Relaxed point defects in Hf3ZnN (Cmcm)

Each is one defect in a periodic cell, named by the atoms that it adds and removes. Nearby atoms may have rearranged, and its site needn't be the most stable one. Unless it was free, the lattice is the bulk crystal's, which may come from another functional.

One interstitial N atom (Hf42N15Zn14), relaxed in r2SCAN with the lattice free:
71
Lattice="0 0 8.7419 11.5797 5.6549 0 23.1595 22.6197 -0.0001" pbc="T T T"
N 8.26 5.669 0.009
N 16.531 11.315 0.018
N 18.214 16.979 0.009
N 21.523 16.97 0.018
N 23.16 22.601 0
N 26.473 22.601 0
Hf 6.598 4.218 0.432
Hf 16.588 15.52 0.398
Hf 19.876 15.528 0.432
Hf 24.817 21.138 0.425
Hf 33.046 26.83 0.398
Hf 11.659 9.898 0.558
Hf 14.815 9.898 0.558
Zn 4.957 2.745 2.201
Hf 11.529 6.096 2.201
Hf 8.265 6.203 2.201
Zn 13.237 8.063 2.201
Zn 9.938 8.4 2.201
N 13.237 9.966 2.201
Hf 16.58 11.891 2.201
Hf 13.237 12.09 2.201
Zn 18.205 14.112 2.201
Zn 15.002 14.174 2.201
Hf 18.209 17.513 2.201
Hf 21.474 17.546 2.201
Zn 23.052 19.829 2.201
Hf 26.525 23.061 2.2
Zn 31.428 25.422 2.2
Hf 11.659 9.898 3.844
Hf 14.815 9.898 3.844
Hf 6.598 4.218 3.969
Hf 16.588 15.52 4.003
Hf 19.876 15.528 3.969
Hf 24.817 21.138 3.976
Hf 33.046 26.83 4.003
N 8.26 5.669 4.393
N 16.531 11.315 4.383
N 13.237 11.417 4.449
N 18.214 16.979 4.393
N 21.523 16.97 4.383
N 23.16 22.601 4.401
N 26.473 22.601 4.401
Hf 1.657 1.414 4.837
Hf 9.935 7.111 4.8
Hf 14.898 12.778 4.813
Hf 18.205 12.776 4.806
Hf 19.849 18.431 4.806
Hf 23.156 18.433 4.812
Hf 28.119 24.076 4.8
Zn 3.306 2.904 6.572
Hf 8.25 5.125 6.572
Zn 11.589 8.559 6.572
Hf 13.237 10.762 6.572
Hf 16.521 10.764 6.572
Zn 16.572 14.198 6.571
Zn 19.879 14.196 6.571
Hf 18.225 16.435 6.571
Hf 21.533 16.419 6.571
Zn 21.482 19.853 6.571
Zn 24.817 19.856 6.571
Hf 23.156 22.05 6.571
Hf 26.478 22.05 6.571
Zn 29.755 25.506 6.571
Hf 1.657 1.414 8.306
Hf 9.935 7.111 8.343
Hf 14.898 12.778 8.33
Hf 18.205 12.777 8.337
Hf 19.849 18.431 8.337
Hf 23.156 18.433 8.33
Hf 28.119 24.076 8.343
N 13.237 11.417 8.694
